Relaxed structures from a DFT study of gaseous PdMe; name: methylpalladium

They can include metastable forms and fragments. An ion may have rearranged or come apart. Learned potentials proposed many of the starting structures.

The neutral form of PdMe (1 C, 3 H and 1 Pd atoms, doublet), relaxed in ωB97X-D3(BJ):
5
pbc="F F F"
Pd -0.426 -0.635 1.65
C 0.044 0.065 -0.169
H -0.823 0.588 -0.585
H 0.887 0.756 -0.08
H 0.318 -0.774 -0.816

The cation of PdMe (1 C, 3 H and 1 Pd atoms, charge +1, singlet), relaxed in ωB97X-D3(BJ):
5
pbc="F F F"
Pd 0.089 -1.702 0.266
C -0.012 0.225 -0.035
H 0.516 0.66 0.819
H -1.084 0.441 -0.055
H 0.491 0.376 -0.995

The anion of PdMe (1 C, 3 H and 1 Pd atoms, charge -1, singlet), relaxed in ωB97X-D3(BJ):
5
pbc="F F F"
Pd -0.75 -1.367 0.96
C 0.071 0.129 -0.09
H 1.134 -0.078 -0.281
H -0.01 1.073 0.466
H -0.444 0.243 -1.055
